Relaxed structures from a DFT study of the etch step (*N)2(*NH)SiH + H2O(g) → (*N)2(*NH)Si(OH) + H2(g) (H2O replacing H) on β-Si3N4(0001) with 6.0 NH2 and 6.0 NH per nm²

They can include metastable forms, forms that only their symmetry keeps from distorting, and reference structures, such as a clean host or a free molecule. Many lattices were held, and may come from another functional. Learned potentials proposed many of the starting structures, and made any amorphous part.

A slab (46 H, 68 N, 1 O and 45 Si atoms), relaxed in r2SCAN+rVV10 with the first 60 atoms held:
160
Lattice="13.1581 0 0 -6.5791 11.3953 0 0 0 22.5" pbc="T T F"
H 10.907 0.976 6
H 6.859 1.361 6
H 1.971 1.461 6
H 4.328 4.775 6
H 0.28 5.159 6
H 8.55 5.26 6
H -2.251 8.573 6
H 6.859 8.958 6
H 1.971 9.058 6
H 4.546 1.866 6.36
H -0.657 2.727 6.36
H 9.269 3.005 6.359
H -2.033 5.664 6.36
H 5.922 6.525 6.36
H 2.689 6.803 6.359
H 4.546 9.463 6.36
H -0.657 10.323 6.36
H -3.89 10.602 6.359
N 8.772 0 7.197
Si 10.487 0.212 7.197
Si 7.731 1.379 7.197
Si 1.52 2.207 7.197
N -0.203 2.392 7.197
N 4.609 2.426 7.197
N 8.752 2.779 7.197
N 2.193 3.798 7.197
Si 3.908 4.011 7.197
Si 1.152 5.177 7.197
Si 8.099 6.006 7.197
N -1.97 6.225 7.197
N 6.376 6.191 7.197
N 2.173 6.577 7.197
N -4.386 7.597 7.197
Si -2.672 7.809 7.197
Si 7.731 8.975 7.197
Si 1.52 9.804 7.197
N -0.203 9.989 7.197
N 4.609 10.023 7.197
N -4.406 10.375 7.197
N 4.386 0 8.649
N 10.985 1.02 8.649
N 1.97 1.372 8.649
N 6.783 1.406 8.649
Si 5.059 1.591 8.649
Si -1.152 2.42 8.649
Si 9.251 3.586 8.649
N -2.193 3.799 8.649
N 4.406 4.818 8.649
N 0.203 5.205 8.649
N 8.549 5.171 8.649
Si -1.52 5.389 8.649
Si 5.427 6.218 8.649
Si 2.672 7.384 8.649
N 4.386 7.597 8.649
N -2.173 8.617 8.649
N 1.97 8.969 8.649
N 6.782 9.003 8.649
Si 5.059 9.188 8.649
Si -1.152 10.017 8.649
Si -3.908 11.183 8.649
N 8.773 0.001 10.127
Si 10.494 0.201 10.105
Si 7.74 1.392 10.101
Si 1.506 2.216 10.085
N -0.219 2.39 10.098
N 4.618 2.415 10.095
N 8.762 2.794 10.097
N 2.192 3.805 10.121
Si 3.911 4 10.099
Si 1.157 5.193 10.101
Si 8.088 6.006 10.101
N -1.963 6.21 10.096
N 6.362 6.188 10.094
N 2.181 6.592 10.094
N 8.77 7.597 10.129
Si -2.666 7.796 10.102
Si 7.736 8.987 10.104
Si 1.506 9.806 10.1
N -0.22 9.99 10.095
N 4.616 10.008 10.094
N -4.398 10.386 10.095
N 1.98 1.389 11.517
Si 5.415 6.203 11.549
N 10.991 0.997 11.562
N 6.795 1.421 11.554
Si 5.076 1.584 11.551
Si -1.153 2.396 11.57
Si 9.254 3.603 11.56
N 4.406 4.8 11.554
N 0.216 5.217 11.555
N 8.54 5.179 11.556
Si -1.503 5.385 11.561
Si 2.664 7.4 11.556
N -2.175 8.604 11.554
N 1.953 8.974 11.553
N 6.794 9.021 11.561
Si 5.074 9.183 11.556
Si -1.166 10.003 11.556
Si -3.913 11.201 11.552
N 4.386 0 11.653
N -2.183 3.792 11.662
N 4.386 7.593 11.652
N -0.134 2.369 12.948
N 4.563 2.459 12.932
N 8.754 2.729 12.942
N 6.428 6.203 12.928
N -2.013 6.264 12.935
N 2.166 6.525 12.937
N -0.16 10.009 12.937
N 4.547 10.035 12.944
N -4.44 10.364 12.944
Si 10.481 0.227 13.033
Si 7.727 1.365 13.014
Si 1.563 2.21 12.974
Si 3.894 4.031 13.019
Si 1.135 5.162 13.023
Si 8.128 6.018 13.017
Si -2.681 7.836 13.025
Si 7.724 8.979 13.03
Si 1.533 9.809 13.013
N 8.768 0.001 13.17
N 2.194 3.804 13.171
N -4.389 7.613 13.181
H 9.515 2.682 13.622
H -2.405 5.631 13.633
H 2.914 6.494 13.629
H 6.035 6.814 13.637
H 4.04 9.408 13.576
H -0.515 10.664 13.633
H 4.324 1.83 13.691
H -0.512 2.959 13.687
H -3.743 10.392 13.686
H 2.073 1.417 14.123
N 6.73 1.307 14.431
N 4.345 4.915 14.435
N 0.147 5.085 14.429
N 8.678 5.195 14.427
N -2.248 8.733 14.431
N 2.108 8.978 14.417
H 5.844 9.373 14.438
N 10.905 1.108 14.453
N 6.784 9.001 14.48
H 6.16 2.12 14.623
H 8.394 4.238 14.58
H 5.333 5.055 14.598
H -0.511 5.83 14.606
H 1.781 8.032 14.567
H -1.27 8.906 14.613
H 11.873 1.063 14.762
H 6.887 8.253 15.149
H 10.317 0.851 15.238
H 1.072 0.7 15.327
H 7.231 1.024 15.264
H 3.871 4.617 15.278
H 0.603 4.77 15.274
H 8.709 5.731 15.283
H -2.753 8.492 15.273
H 2.084 9.52 15.271
H -6.114 10.711 15.44
O 0.436 0.2 15.856

A slab (46 H, 68 N, 1 O and 45 Si atoms), relaxed in r2SCAN+rVV10 with the first 60 atoms held:
160
Lattice="13.1581 0 0 -6.5791 11.3953 0 0 0 22.5" pbc="T T F"
H 10.907 0.976 6
H 6.859 1.361 6
H 1.971 1.461 6
H 4.328 4.775 6
H 0.28 5.159 6
H 8.55 5.26 6
H -2.251 8.573 6
H 6.859 8.958 6
H 1.971 9.058 6
H 4.546 1.866 6.36
H -0.657 2.727 6.36
H 9.269 3.005 6.359
H -2.033 5.664 6.36
H 5.922 6.525 6.36
H 2.689 6.803 6.359
H 4.546 9.463 6.36
H -0.657 10.323 6.36
H -3.89 10.602 6.359
N 8.772 0 7.197
Si 10.487 0.212 7.197
Si 7.731 1.379 7.197
Si 1.52 2.207 7.197
N -0.203 2.392 7.197
N 4.609 2.426 7.197
N 8.752 2.779 7.197
N 2.193 3.798 7.197
Si 3.908 4.011 7.197
Si 1.152 5.177 7.197
Si 8.099 6.006 7.197
N -1.97 6.225 7.197
N 6.376 6.191 7.197
N 2.173 6.577 7.197
N -4.386 7.597 7.197
Si -2.672 7.809 7.197
Si 7.731 8.975 7.197
Si 1.52 9.804 7.197
N -0.203 9.989 7.197
N 4.609 10.023 7.197
N -4.406 10.375 7.197
N 4.386 0 8.649
N 10.985 1.02 8.649
N 1.97 1.372 8.649
N 6.783 1.406 8.649
Si 5.059 1.591 8.649
Si -1.152 2.42 8.649
Si 9.251 3.586 8.649
N -2.193 3.799 8.649
N 4.406 4.818 8.649
N 0.203 5.205 8.649
N 8.549 5.171 8.649
Si -1.52 5.389 8.649
Si 5.427 6.218 8.649
Si 2.672 7.384 8.649
N 4.386 7.597 8.649
N -2.173 8.617 8.649
N 1.97 8.969 8.649
N 6.782 9.003 8.649
Si 5.059 9.188 8.649
Si -1.152 10.017 8.649
Si -3.908 11.183 8.649
N 8.772 0 10.13
Si 10.494 0.201 10.102
Si 7.739 1.391 10.102
Si 1.504 2.21 10.095
N -0.22 2.393 10.093
N 4.617 2.413 10.095
N 8.759 2.794 10.095
N 2.193 3.799 10.127
Si 3.914 3.999 10.103
Si 1.16 5.189 10.101
Si 8.084 6.006 10.101
N -1.961 6.212 10.095
N 6.359 6.19 10.095
N 2.182 6.59 10.094
N -4.387 7.597 10.129
Si -2.666 7.797 10.1
Si 7.737 8.987 10.102
Si 1.507 9.805 10.101
N -0.218 9.988 10.093
N 4.618 10.01 10.094
N -4.395 10.386 10.095
N 1.948 1.374 11.542
N 10.991 1.003 11.555
N 6.795 1.421 11.556
Si 5.076 1.586 11.556
Si -1.163 2.409 11.556
Si 9.247 3.604 11.556
N -2.193 3.799 11.647
N 4.413 4.796 11.56
N 0.217 5.217 11.554
N 8.533 5.178 11.556
Si -1.501 5.385 11.556
Si 5.416 6.204 11.558
Si 2.668 7.399 11.557
N 4.388 7.596 11.648
N -2.17 8.602 11.554
N 1.953 8.972 11.555
N 6.798 9.029 11.56
Si 5.074 9.185 11.557
Si -1.16 10.005 11.553
Si -3.909 11.202 11.55
N -2.192 11.394 11.645
N -0.158 2.42 12.937
N 4.554 2.445 12.939
N 8.754 2.728 12.938
N 6.424 6.224 12.937
N -2.012 6.252 12.938
N 2.174 6.52 12.937
N -0.156 10.019 12.935
N 4.56 10.049 12.937
Si 10.478 0.229 13.019
Si 7.726 1.365 13.018
Si 1.533 2.213 13.003
Si 3.893 4.021 13.023
Si 1.144 5.158 13.02
Si 8.119 6.016 13.017
Si -2.676 7.82 13.015
Si 7.723 8.968 13.023
Si 1.539 9.807 13.017
N -4.394 10.343 12.966
N 8.773 0.002 13.178
N 2.191 3.792 13.174
N -4.383 7.608 13.175
H 4.179 1.813 13.644
H 9.514 2.678 13.619
H -0.494 3.101 13.62
H -2.424 5.619 13.625
H 2.929 6.475 13.624
H 6.083 6.9 13.622
H 4.14 9.417 13.621
H -3.584 10.196 13.58
H -0.49 10.709 13.611
H 1.905 0.395 14.125
O 2.015 1.352 14.315
N 10.916 1.133 14.423
N 6.726 1.29 14.424
N 4.334 4.919 14.43
N 0.147 5.079 14.424
N 8.684 5.186 14.422
N -2.244 8.741 14.411
N 6.72 8.897 14.426
N 2.097 8.974 14.423
H -1.266 8.963 14.544
H 6.05 9.645 14.546
H 11.897 1.336 14.564
H 6.06 2.036 14.572
H 8.378 4.231 14.552
H 5.315 5.128 14.558
H -0.51 5.827 14.594
H 1.788 8.02 14.554
H 10.479 0.816 15.279
H 7.217 1.061 15.278
H 3.911 4.578 15.284
H 0.62 4.787 15.269
H 8.615 5.717 15.281
H -2.683 8.448 15.273
H 7.226 8.721 15.285
H 2.031 9.507 15.281
H 3.781 0.82 16.162
H 4.463 0.551 16.308

A slab (46 H, 68 N, 1 O and 45 Si atoms), relaxed in r2SCAN+rVV10 with the first 60 atoms held:
160
Lattice="13.1581 0 0 -6.5791 11.3953 0 0 0 22.5" pbc="T T F"
H 10.907 0.976 6
H 6.859 1.361 6
H 1.971 1.461 6
H 4.328 4.775 6
H 0.28 5.159 6
H 8.55 5.26 6
H -2.251 8.573 6
H 6.859 8.958 6
H 1.971 9.058 6
H 4.546 1.866 6.36
H -0.657 2.727 6.36
H 9.269 3.005 6.359
H -2.033 5.664 6.36
H 5.922 6.525 6.36
H 2.689 6.803 6.359
H 4.546 9.463 6.36
H -0.657 10.323 6.36
H -3.89 10.602 6.359
N 8.772 0 7.197
Si 10.487 0.212 7.197
Si 7.731 1.379 7.197
Si 1.52 2.207 7.197
N -0.203 2.392 7.197
N 4.609 2.426 7.197
N 8.752 2.779 7.197
N 2.193 3.798 7.197
Si 3.908 4.011 7.197
Si 1.152 5.177 7.197
Si 8.099 6.006 7.197
N -1.97 6.225 7.197
N 6.376 6.191 7.197
N 2.173 6.577 7.197
N -4.386 7.597 7.197
Si -2.672 7.809 7.197
Si 7.731 8.975 7.197
Si 1.52 9.804 7.197
N -0.203 9.989 7.197
N 4.609 10.023 7.197
N -4.406 10.375 7.197
N 4.386 0 8.649
N 10.985 1.02 8.649
N 1.97 1.372 8.649
N 6.783 1.406 8.649
Si 5.059 1.591 8.649
Si -1.152 2.42 8.649
Si 9.251 3.586 8.649
N -2.193 3.799 8.649
N 4.406 4.818 8.649
N 0.203 5.205 8.649
N 8.549 5.171 8.649
Si -1.52 5.389 8.649
Si 5.427 6.218 8.649
Si 2.672 7.384 8.649
N 4.386 7.597 8.649
N -2.173 8.617 8.649
N 1.97 8.969 8.649
N 6.782 9.003 8.649
Si 5.059 9.188 8.649
Si -1.152 10.017 8.649
Si -3.908 11.183 8.649
N 8.773 0 10.124
Si 10.493 0.2 10.102
Si 7.737 1.39 10.107
Si 1.507 2.217 10.089
N -0.218 2.392 10.095
N 4.62 2.415 10.097
N 8.759 2.794 10.094
N 2.194 3.806 10.122
Si 3.915 3.999 10.102
Si 1.16 5.193 10.1
Si 8.083 6.005 10.101
N -1.961 6.213 10.093
N 6.358 6.186 10.096
N 2.18 6.594 10.096
N 8.771 7.595 10.127
Si -2.669 7.796 10.097
Si 7.735 8.983 10.102
Si 1.509 9.806 10.101
N -0.218 9.987 10.095
N 4.618 10.009 10.095
N -4.397 10.383 10.097
N 1.971 1.39 11.524
Si -1.167 10.011 11.549
Si -3.915 11.208 11.549
N 4.386 0 11.64
N 10.989 1 11.555
N 6.8 1.416 11.564
Si 5.081 1.585 11.557
Si -1.158 2.399 11.562
Si 9.251 3.604 11.553
N -2.186 3.794 11.648
N 4.409 4.795 11.563
N 0.216 5.22 11.554
N 8.537 5.182 11.556
Si -1.503 5.38 11.55
Si 5.412 6.204 11.559
Si 2.664 7.402 11.56
N -2.178 8.607 11.554
N 1.947 8.974 11.557
N 6.795 9.002 11.555
Si 5.076 9.184 11.557
N 4.383 7.596 11.652
N -0.149 2.396 12.947
N 4.539 2.439 12.936
N 8.758 2.742 12.935
N -2.029 6.247 12.927
N 6.42 6.221 12.94
N 2.167 6.526 12.943
N -0.165 9.999 12.938
N 4.565 10.054 12.937
N -4.454 10.368 12.934
Si 10.468 0.228 13.02
Si 7.734 1.383 13.044
Si 1.55 2.201 12.991
Si 3.891 4.016 13.025
Si 1.141 5.16 13.018
Si 8.115 6.016 13.017
Si -2.694 7.818 12.998
Si 7.717 8.984 13.026
Si 1.537 9.811 13.019
N 8.762 0 13.161
N 2.188 3.799 13.177
N -4.391 7.615 13.183
H 9.51 2.7 13.624
H -0.483 3.081 13.627
H -2.459 5.613 13.603
H 2.928 6.474 13.622
H 6.083 6.907 13.617
H 4.16 9.42 13.627
H 4.333 1.805 13.705
H -0.584 10.544 13.684
H -3.976 10.671 13.777
H 1.99 1.397 14.154
N 10.886 1.132 14.425
N 4.339 4.912 14.431
N 0.133 5.078 14.417
N 8.682 5.192 14.428
N 6.725 8.902 14.437
N 2.091 8.987 14.429
N 6.893 1.542 14.534
N -2.147 8.606 14.477
H -1.131 8.579 14.546
H 11.857 1.319 14.623
H 6.305 2.369 14.552
H 8.393 4.23 14.554
H 5.317 5.138 14.553
H -0.555 5.805 14.552
H 1.81 8.029 14.58
H 6.072 9.661 14.584
H 6.328 0.78 14.892
H -2.315 10.272 14.908
O -2.287 11.257 15.104
H 10.348 0.927 15.255
H 3.916 4.592 15.292
H 0.609 4.84 15.277
H 8.577 5.719 15.285
H -2.532 8.093 15.267
H 7.225 8.675 15.287
H 2.098 9.531 15.28
H -2.578 11.349 16.016

A slab (46 H, 68 N, 1 O and 45 Si atoms), relaxed in r2SCAN+rVV10 with the first 60 atoms held:
160
Lattice="13.1581 0 0 -6.5791 11.3953 0 0 0 22.5" pbc="T T F"
H 10.907 0.976 6
H 6.859 1.361 6
H 1.971 1.461 6
H 4.328 4.775 6
H 0.28 5.159 6
H 8.55 5.26 6
H -2.251 8.573 6
H 6.859 8.958 6
H 1.971 9.058 6
H 4.546 1.866 6.36
H -0.657 2.727 6.36
H 9.269 3.005 6.359
H -2.033 5.664 6.36
H 5.922 6.525 6.36
H 2.689 6.803 6.359
H 4.546 9.463 6.36
H -0.657 10.323 6.36
H -3.89 10.602 6.359
N 8.772 0 7.197
Si 10.487 0.212 7.197
Si 7.731 1.379 7.197
Si 1.52 2.207 7.197
N -0.203 2.392 7.197
N 4.609 2.426 7.197
N 8.752 2.779 7.197
N 2.193 3.798 7.197
Si 3.908 4.011 7.197
Si 1.152 5.177 7.197
Si 8.099 6.006 7.197
N -1.97 6.225 7.197
N 6.376 6.191 7.197
N 2.173 6.577 7.197
N -4.386 7.597 7.197
Si -2.672 7.809 7.197
Si 7.731 8.975 7.197
Si 1.52 9.804 7.197
N -0.203 9.989 7.197
N 4.609 10.023 7.197
N -4.406 10.375 7.197
N 4.386 0 8.649
N 10.985 1.02 8.649
N 1.97 1.372 8.649
N 6.783 1.406 8.649
Si 5.059 1.591 8.649
Si -1.152 2.42 8.649
Si 9.251 3.586 8.649
N -2.193 3.799 8.649
N 4.406 4.818 8.649
N 0.203 5.205 8.649
N 8.549 5.171 8.649
Si -1.52 5.389 8.649
Si 5.427 6.218 8.649
Si 2.672 7.384 8.649
N 4.386 7.597 8.649
N -2.173 8.617 8.649
N 1.97 8.969 8.649
N 6.782 9.003 8.649
Si 5.059 9.188 8.649
Si -1.152 10.017 8.649
Si -3.908 11.183 8.649
N 8.773 -0.001 10.124
Si 10.494 0.2 10.102
Si 7.738 1.39 10.106
Si 1.506 2.217 10.089
N -0.219 2.392 10.095
N 4.62 2.415 10.096
N 8.759 2.794 10.094
N 2.194 3.805 10.122
Si 3.915 3.999 10.102
Si 1.16 5.193 10.1
Si 8.083 6.005 10.101
N -1.961 6.213 10.093
N 6.358 6.186 10.097
N 2.181 6.594 10.096
N 8.771 7.595 10.129
Si -2.669 7.796 10.097
Si 7.735 8.984 10.102
Si 1.508 9.806 10.101
N -0.218 9.987 10.095
N 4.619 10.008 10.095
N -4.397 10.383 10.097
N 1.968 1.389 11.525
Si -1.502 5.38 11.55
Si -1.169 10.012 11.546
Si -3.914 11.208 11.549
N 4.386 0.002 11.637
N 10.989 1 11.556
N 6.8 1.418 11.564
Si 5.081 1.586 11.555
Si -1.159 2.399 11.562
Si 9.251 3.605 11.552
N -2.186 3.794 11.647
N 4.409 4.794 11.563
N 0.216 5.221 11.554
N 8.537 5.182 11.557
Si 5.413 6.204 11.559
Si 2.664 7.402 11.56
N -2.177 8.607 11.553
N 1.946 8.974 11.558
N 6.796 9.004 11.558
Si 5.076 9.184 11.559
N 4.384 7.596 11.652
N -0.151 2.4 12.947
N 4.538 2.437 12.935
N 8.76 2.743 12.935
N -2.028 6.246 12.927
N 6.421 6.222 12.941
N 2.17 6.525 12.944
N -0.169 10.004 12.935
N 4.562 10.053 12.938
N -4.442 10.363 12.935
Si 10.466 0.228 13.021
Si 7.734 1.385 13.043
Si 1.548 2.201 12.992
Si 3.892 4.015 13.025
Si 1.142 5.16 13.018
Si 8.116 6.015 13.018
Si -2.692 7.817 12.997
Si 7.72 8.984 13.028
Si 1.532 9.811 13.018
N 8.759 0 13.161
N 2.189 3.798 13.179
N -4.389 7.615 13.185
H 9.513 2.698 13.622
H -0.484 3.086 13.626
H -2.459 5.613 13.603
H 2.931 6.471 13.623
H 6.084 6.908 13.617
H 4.159 9.422 13.632
H 4.333 1.803 13.703
H -0.587 10.551 13.679
H -3.959 10.662 13.776
H 1.987 1.395 14.154
N 10.884 1.134 14.424
N 4.344 4.906 14.433
N 0.135 5.076 14.418
N 8.683 5.191 14.428
N 6.726 8.906 14.438
N 2.068 8.987 14.435
N 6.892 1.547 14.533
N -2.138 8.602 14.478
H -1.123 8.564 14.545
H 11.856 1.324 14.619
H 6.311 2.379 14.55
H 8.397 4.228 14.553
H 5.322 5.134 14.55
H -0.556 5.8 14.556
H 1.794 8.023 14.566
H 6.075 9.667 14.582
H 6.319 0.788 14.885
H -2.286 10.261 14.914
O -2.257 11.247 15.106
H 10.351 0.923 15.256
H 3.93 4.574 15.295
H 0.613 4.835 15.276
H 8.574 5.717 15.286
H -2.527 8.088 15.267
H 7.227 8.685 15.289
H 2.01 9.523 15.29
H -2.522 11.346 16.026

A slab (46 H, 68 N, 1 O and 45 Si atoms), relaxed in r2SCAN+rVV10 with the first 60 atoms held:
160
Lattice="13.1581 0 0 -6.5791 11.3953 0 0 0 22.5" pbc="T T F"
H 10.907 0.976 6
H 6.859 1.361 6
H 1.971 1.461 6
H 4.328 4.775 6
H 0.28 5.159 6
H 8.55 5.26 6
H -2.251 8.573 6
H 6.859 8.958 6
H 1.971 9.058 6
H 4.546 1.866 6.36
H -0.657 2.727 6.36
H 9.269 3.005 6.359
H -2.033 5.664 6.36
H 5.922 6.525 6.36
H 2.689 6.803 6.359
H 4.546 9.463 6.36
H -0.657 10.323 6.36
H -3.89 10.602 6.359
N 8.772 0 7.197
Si 10.487 0.212 7.197
Si 7.731 1.379 7.197
Si 1.52 2.207 7.197
N -0.203 2.392 7.197
N 4.609 2.426 7.197
N 8.752 2.779 7.197
N 2.193 3.798 7.197
Si 3.908 4.011 7.197
Si 1.152 5.177 7.197
Si 8.099 6.006 7.197
N -1.97 6.225 7.197
N 6.376 6.191 7.197
N 2.173 6.577 7.197
N -4.386 7.597 7.197
Si -2.672 7.809 7.197
Si 7.731 8.975 7.197
Si 1.52 9.804 7.197
N -0.203 9.989 7.197
N 4.609 10.023 7.197
N -4.406 10.375 7.197
N 4.386 0 8.649
N 10.985 1.02 8.649
N 1.97 1.372 8.649
N 6.783 1.406 8.649
Si 5.059 1.591 8.649
Si -1.152 2.42 8.649
Si 9.251 3.586 8.649
N -2.193 3.799 8.649
N 4.406 4.818 8.649
N 0.203 5.205 8.649
N 8.549 5.171 8.649
Si -1.52 5.389 8.649
Si 5.427 6.218 8.649
Si 2.672 7.384 8.649
N 4.386 7.597 8.649
N -2.173 8.617 8.649
N 1.97 8.969 8.649
N 6.782 9.003 8.649
Si 5.059 9.188 8.649
Si -1.152 10.017 8.649
Si -3.908 11.183 8.649
N 8.773 0.001 10.134
Si 10.495 0.2 10.103
Si 7.738 1.391 10.102
Si 1.508 2.218 10.089
N -0.218 2.394 10.094
N 4.62 2.416 10.095
N 8.758 2.795 10.096
N 2.194 3.807 10.122
Si 3.915 4.001 10.103
Si 1.16 5.193 10.1
Si 8.084 6.005 10.102
N -1.961 6.212 10.093
N 6.359 6.185 10.096
N 2.181 6.594 10.095
N 8.771 7.594 10.127
Si -2.668 7.796 10.1
Si 7.736 8.983 10.103
Si 1.508 9.805 10.102
N -0.217 9.988 10.093
N 4.618 10.008 10.096
N -4.397 10.383 10.096
N 1.971 1.391 11.523
Si -1.167 10.008 11.549
Si -3.916 11.206 11.55
N 4.385 -0.001 11.636
N 10.991 1.002 11.558
N 6.792 1.42 11.559
Si 5.069 1.584 11.554
Si -1.158 2.405 11.56
Si 9.25 3.606 11.556
N 4.417 4.791 11.565
N 0.216 5.219 11.554
N 8.535 5.179 11.559
Si -1.503 5.385 11.554
Si 5.418 6.202 11.561
Si 2.669 7.399 11.558
N 4.388 7.593 11.649
N -2.174 8.606 11.553
N 1.956 8.973 11.556
N 6.798 9.005 11.557
Si 5.08 9.18 11.557
N -2.188 3.797 11.65
N -0.153 2.406 12.946
N 4.545 2.433 12.946
N 8.761 2.725 12.938
N 6.426 6.224 12.943
N -2.023 6.254 12.928
N 2.173 6.522 12.939
N -0.155 10.006 12.926
N 4.562 10.046 12.936
N -4.451 10.374 12.937
Si 10.479 0.223 13.02
Si 7.731 1.364 13.01
Si 1.547 2.198 12.994
Si 3.893 4.015 13.027
Si 1.145 5.158 13.017
Si 8.123 6.024 13.018
Si -2.683 7.83 13.012
Si 7.723 8.988 13.03
Si 1.539 9.802 13.018
N 2.191 3.795 13.173
N -4.385 7.62 13.181
N 2.19 11.394 13.183
H 9.526 2.664 13.612
H -0.474 3.108 13.616
H -2.442 5.623 13.613
H 2.933 6.468 13.62
H 6.092 6.914 13.619
H 4.16 9.412 13.628
H -0.53 10.617 13.645
H 4.232 1.786 13.669
H -3.953 10.661 13.774
H 1.984 1.393 14.151
N 10.91 1.13 14.425
N 4.339 4.912 14.431
N 0.139 5.075 14.417
N 8.694 5.192 14.421
N 6.73 8.904 14.441
N 2.089 8.973 14.427
N 6.745 1.365 14.454
H 8.403 4.23 14.535
H 5.315 5.15 14.548
N -2.16 8.65 14.463
H 11.891 1.344 14.55
H 6.193 2.212 14.555
H -0.539 5.809 14.563
H 1.802 8.012 14.556
H -1.15 8.65 14.573
H 6.083 9.67 14.579
H 5.125 0.384 15.02
H -2.293 10.477 14.955
O 4.236 0.029 15.212
H 10.495 0.791 15.284
H 7.321 1.24 15.281
H 3.926 4.58 15.293
H 0.616 4.822 15.272
H 8.603 5.711 15.284
H -2.585 8.23 15.284
H 7.254 8.723 15.288
H 2.042 9.501 15.288

A slab (46 H, 68 N, 1 O and 45 Si atoms), relaxed in r2SCAN+rVV10 with the first 60 atoms held:
160
Lattice="13.1581 0 0 -6.5791 11.3953 0 0 0 22.5" pbc="T T F"
H 10.907 0.976 6
H 6.859 1.361 6
H 1.971 1.461 6
H 4.328 4.775 6
H 0.28 5.159 6
H 8.55 5.26 6
H -2.251 8.573 6
H 6.859 8.958 6
H 1.971 9.058 6
H 4.546 1.866 6.36
H -0.657 2.727 6.36
H 9.269 3.005 6.359
H -2.033 5.664 6.36
H 5.922 6.525 6.36
H 2.689 6.803 6.359
H 4.546 9.463 6.36
H -0.657 10.323 6.36
H -3.89 10.602 6.359
N 8.772 0 7.197
Si 10.487 0.212 7.197
Si 7.731 1.379 7.197
Si 1.52 2.207 7.197
N -0.203 2.392 7.197
N 4.609 2.426 7.197
N 8.752 2.779 7.197
N 2.193 3.798 7.197
Si 3.908 4.011 7.197
Si 1.152 5.177 7.197
Si 8.099 6.006 7.197
N -1.97 6.225 7.197
N 6.376 6.191 7.197
N 2.173 6.577 7.197
N -4.386 7.597 7.197
Si -2.672 7.809 7.197
Si 7.731 8.975 7.197
Si 1.52 9.804 7.197
N -0.203 9.989 7.197
N 4.609 10.023 7.197
N -4.406 10.375 7.197
N 4.386 0 8.649
N 10.985 1.02 8.649
N 1.97 1.372 8.649
N 6.783 1.406 8.649
Si 5.059 1.591 8.649
Si -1.152 2.42 8.649
Si 9.251 3.586 8.649
N -2.193 3.799 8.649
N 4.406 4.818 8.649
N 0.203 5.205 8.649
N 8.549 5.171 8.649
Si -1.52 5.389 8.649
Si 5.427 6.218 8.649
Si 2.672 7.384 8.649
N 4.386 7.597 8.649
N -2.173 8.617 8.649
N 1.97 8.969 8.649
N 6.782 9.003 8.649
Si 5.059 9.188 8.649
Si -1.152 10.017 8.649
Si -3.908 11.183 8.649
N 8.772 0.001 10.129
Si 10.493 0.201 10.103
Si 7.739 1.391 10.101
Si 1.506 2.215 10.087
N -0.219 2.391 10.097
N 4.616 2.414 10.095
N 8.762 2.793 10.096
N 2.193 3.804 10.124
Si 3.913 4.001 10.101
Si 1.159 5.193 10.101
Si 8.087 6.005 10.101
N -1.961 6.21 10.096
N 6.361 6.188 10.094
N 2.181 6.593 10.095
N -4.387 7.595 10.127
Si -2.666 7.796 10.101
Si 7.738 8.985 10.101
Si 1.506 9.806 10.101
N -0.22 9.991 10.095
N 4.616 10.01 10.093
N -4.397 10.386 10.098
N 1.972 1.385 11.521
N 10.989 1.001 11.559
N 6.792 1.418 11.554
Si 5.072 1.583 11.552
Si -1.152 2.398 11.569
Si 9.255 3.601 11.558
N 4.411 4.801 11.556
N 0.217 5.217 11.556
N 8.542 5.176 11.554
Si -1.503 5.384 11.56
Si 5.419 6.207 11.556
Si 2.667 7.402 11.556
N 4.387 7.596 11.648
N -2.174 8.605 11.553
N 1.952 8.974 11.554
N 6.793 9.018 11.552
Si 5.073 9.185 11.555
Si -1.165 10.005 11.556
Si -3.92 11.199 11.56
N -2.182 3.792 11.661
N -2.198 11.393 11.659
N 4.557 2.459 12.932
N 8.754 2.727 12.939
N 6.427 6.215 12.935
N -2.011 6.258 12.938
N 2.17 6.529 12.938
N -0.159 10.012 12.937
N 4.561 10.049 12.937
Si 10.476 0.227 13.025
Si 7.725 1.364 13.013
Si 1.566 2.214 12.979
N -0.134 2.379 12.951
Si 3.898 4.036 13.023
Si 1.14 5.167 13.021
Si 8.124 6.014 13.013
Si -2.68 7.83 13.018
Si 7.713 8.963 13.02
Si 1.536 9.805 13.017
N -4.45 10.365 12.967
N 8.767 0 13.174
N 2.197 3.808 13.174
N -4.384 7.609 13.169
H 9.514 2.675 13.62
H -2.427 5.627 13.625
H 2.924 6.49 13.624
H 6.1 6.907 13.612
H 4.139 9.415 13.617
H -0.508 10.677 13.626
H 4.32 1.829 13.691
H -0.493 3.016 13.663
H -3.7 10.325 13.659
H 2.071 1.423 14.127
N 10.899 1.119 14.442
N 6.725 1.311 14.43
N 4.346 4.926 14.428
N 0.146 5.086 14.428
N 8.692 5.189 14.42
N -2.25 8.737 14.424
N 6.703 8.847 14.414
N 2.099 8.977 14.423
H 6.161 2.131 14.613
H 8.392 4.233 14.554
H 5.32 5.162 14.557
H -0.526 5.827 14.575
H 1.785 8.028 14.57
H -1.27 8.927 14.579
H 6.005 9.564 14.555
H 11.883 1.152 14.683
H -5.696 11.194 14.929
H 10.38 0.806 15.253
H 7.232 1.04 15.264
H 3.902 4.643 15.29
H 0.634 4.848 15.281
H 8.627 5.723 15.277
H -2.711 8.44 15.274
H 7.203 8.673 15.277
H 2.072 9.517 15.278
O 0.551 0.108 15.786
H 1.042 0.924 15.925
